Relaxed surfaces of LuBO3 (C2/c)

Miller indices refer to the conventional cell with roughly a = 11.2 Å, b = 6.4 Å, c = 9.4 Å, beta = 112.9°. A slab's termination, or an adsorbate's site, needn't be the most stable one. Unless it was free, the lattice is the bulk crystal's, which may come from another functional.

A (010) slab (24 B, 24 Lu and 72 O atoms), relaxed in r2SCAN:
120
Lattice="9.4497 0 0 4.3015 10.2831 0 0 0 27.6331" pbc="T T F"
O 10.462 4.675 7.886
O 8.014 5.608 7.886
B 7.638 1.314 8.052
O 8.98 1.326 8.085
O 6.697 2.286 8.079
O 11.779 7.997 8.079
O 9.496 8.957 8.085
B 10.838 8.969 8.052
O 7.087 0 8.192
O 2.842 1.16 8.531
B 9.238 5.142 8.476
O 6.184 9.123 8.531
Lu 4.945 0.882 9.042
Lu 1.152 2.546 8.995
Lu 6.645 4.273 9.041
Lu 11.831 6.01 9.041
Lu 7.875 7.737 8.995
Lu 4.082 9.401 9.042
B 2.362 0 9.318
O 8.799 3.974 9.394
O 9.677 6.309 9.394
O 4.513 5.142 9.637
O 4.861 2.838 10.007
O 2.562 3.861 10.035
O 6.464 6.422 10.035
O 4.166 7.445 10.007
O 1.217 0.491 10.145
O 7.81 9.793 10.145
B 3.969 3.902 10.339
B 5.057 6.381 10.339
B 8.725 3.888 10.863
B 9.751 6.395 10.863
O 5.939 0.508 10.973
O 12.537 9.775 10.973
O 9.624 2.836 11.249
O 7.292 3.838 11.175
O 11.184 6.445 11.175
O 8.852 7.447 11.249
O 9.238 5.142 11.511
B 7.087 0 11.682
O 4.038 4.025 11.833
O 4.988 6.258 11.833
Lu 0.395 0.861 12.141
Lu 8.631 9.422 12.141
Lu 5.794 2.561 12.203
Lu 3.232 7.722 12.203
Lu 1.787 4.246 12.264
Lu 7.239 6.037 12.264
O 7.587 1.121 12.548
O 10.889 9.162 12.548
B 4.513 5.142 12.697
O 2.362 0 12.951
O 4.325 1.289 13.23
O 2.029 2.306 13.235
O 6.998 7.977 13.235
O 4.701 8.994 13.23
O 5.661 4.641 13.402
O 3.366 5.642 13.402
B 2.926 1.241 13.59
B 6.101 9.042 13.59
B 7.65 1.241 14.043
B 10.826 9.042 14.043
O 10.386 4.641 14.231
O 8.091 5.642 14.231
O 9.05 1.289 14.403
O 6.753 2.306 14.398
O 11.723 7.977 14.398
O 9.426 8.994 14.403
O 7.087 0 14.682
B 9.238 5.142 14.936
O 2.863 1.121 15.085
O 6.164 9.162 15.085
Lu 10.519 2.561 15.43
Lu 6.512 4.246 15.369
Lu 11.964 6.037 15.369
Lu 7.957 7.722 15.43
Lu 5.12 0.861 15.492
Lu 13.356 9.422 15.492
O 8.763 4.025 15.8
O 9.713 6.258 15.8
B 2.362 0 15.951
O 4.513 5.142 16.122
O 4.9 2.836 16.384
O 4.127 7.447 16.384
O 2.567 3.838 16.458
O 6.459 6.445 16.458
O 1.214 0.508 16.66
O 7.812 9.775 16.66
B 4 3.888 16.77
B 5.026 6.395 16.77
B 8.694 3.902 17.294
B 9.782 6.381 17.294
O 5.941 0.491 17.488
O 12.535 9.793 17.488
O 9.585 2.838 17.626
O 7.287 3.861 17.598
O 11.189 6.422 17.598
O 8.891 7.445 17.626
O 9.238 5.142 17.996
O 4.074 3.974 18.24
O 4.952 6.309 18.24
B 7.087 0 18.315
Lu 9.669 0.882 18.591
Lu 5.876 2.546 18.638
Lu 1.92 4.273 18.592
Lu 7.107 6.01 18.592
Lu 12.6 7.737 18.638
Lu 8.807 9.401 18.591
O 7.567 1.16 19.102
O 10.909 9.123 19.102
B 4.513 5.142 19.157
O 2.362 0 19.441
O 4.256 1.326 19.548
O 4.771 8.957 19.548
B 2.913 1.314 19.581
O 1.972 2.286 19.554
O 7.054 7.997 19.554
B 6.114 8.969 19.581
O 5.737 4.675 19.748
O 3.29 5.608 19.748

A (31-1) slab (24 B, 24 Lu and 72 O atoms), relaxed in r2SCAN:
120
Lattice="9.4922 0 0 -4.4152 10.2512 0 0 0 27.6247" pbc="T T F"
O 0.442 1.17 7.908
O 2.831 2.231 7.858
B -1.163 8.149 8.042
O -2.506 8.186 8.034
O -0.945 4.532 8.072
B -0.035 5.514 8.054
O 1.312 5.575 8.079
O -0.19 9.084 8.084
O -0.65 6.815 8.246
B 1.643 1.742 8.476
O 5.126 4.54 8.544
O 6.144 2.252 8.557
Lu 4.414 0.951 8.968
Lu 8.327 2.526 9.006
Lu 2.972 4.225 8.981
Lu -3.943 9.513 9.037
Lu 6.775 5.864 9.055
Lu 1.403 7.683 9.1
B 5.628 3.388 9.331
O 2.179 0.587 9.405
O 1.148 2.871 9.37
O 3.462 8.566 9.629
O 3.051 6.266 9.968
O 5.366 7.213 10.013
O 1.53 9.871 9.985
O 8.271 0.604 10.054
O 4.451 2.892 10.155
O 6.76 3.903 10.167
B 3.977 7.294 10.318
B 2.915 9.812 10.342
B 1.097 2.964 10.832
B 2.179 0.474 10.87
O -1.709 6.34 10.968
O 0.605 7.33 10.982
O -0.301 3.035 11.195
O 2.033 4.001 11.218
O -3.192 9.651 11.182
O 3.556 0.4 11.272
O 1.617 1.707 11.499
B -0.569 6.829 11.696
O 3.901 7.426 11.818
O 2.944 9.659 11.835
Lu 7.653 4.251 12.134
Lu 3.659 2.577 12.189
Lu 2.207 5.926 12.213
Lu 6.169 7.683 12.198
Lu 0.691 9.468 12.216
Lu -0.379 0.888 12.261
O -0.08 5.706 12.546
O -1.038 7.963 12.537
B 3.41 8.532 12.696
O 5.672 3.437 12.95
O 5.306 1.133 13.235
O 7.595 2.104 13.242
O 3.77 4.793 13.224
O 6.092 5.744 13.225
O 2.242 8.026 13.387
O 4.565 9.024 13.408
B 6.207 2.188 13.589
B 5.161 4.7 13.579
B -0.048 5.578 14.046
B -1.094 8.09 14.036
O 0.549 1.254 14.216
O 2.871 2.252 14.238
O -0.979 4.534 14.4
O 1.344 5.485 14.401
O -2.481 8.174 14.383
O -0.193 9.145 14.39
O -0.559 6.841 14.675
B 1.704 1.746 14.929
O 6.152 2.315 15.087
O 5.194 4.572 15.079
Lu 4.422 0.81 15.409
Lu -1.056 2.595 15.427
Lu 2.906 4.352 15.412
Lu 1.455 7.701 15.436
Lu -4 9.39 15.364
Lu -2.54 6.027 15.491
O 2.169 0.618 15.79
O 1.212 2.852 15.806
B 5.683 3.449 15.929
O 3.497 8.571 16.126
O 8.305 0.627 16.442
O 3.081 6.277 16.406
O 5.415 7.243 16.43
O 1.558 9.878 16.353
O 4.508 2.947 16.642
O 6.822 3.937 16.657
B 4.016 7.314 16.792
B 2.935 9.803 16.754
B 2.198 0.465 17.283
B 1.136 2.984 17.307
O -1.647 6.375 17.458
O 0.662 7.386 17.469
O 3.584 0.407 17.64
O -0.252 3.065 17.612
O -3.157 9.674 17.571
O 2.062 4.012 17.657
O 1.651 1.712 17.996
O 2.934 9.691 18.22
B -0.515 6.889 18.294
O 3.966 7.407 18.254
Lu 3.71 2.595 18.525
Lu 9.056 0.765 18.588
Lu -1.662 4.414 18.57
Lu 2.141 6.053 18.644
Lu -3.214 7.751 18.619
Lu 0.699 9.327 18.657
O -0.013 5.738 19.081
O -1.031 8.026 19.067
B 3.47 8.535 19.149
O 5.763 3.462 19.379
O 5.303 1.194 19.541
O 3.801 4.702 19.545
B 6.277 2.129 19.582
O 7.62 2.091 19.591
B 5.148 4.764 19.571
O 6.059 5.746 19.552
O 4.672 9.108 19.717
O 2.283 8.047 19.767
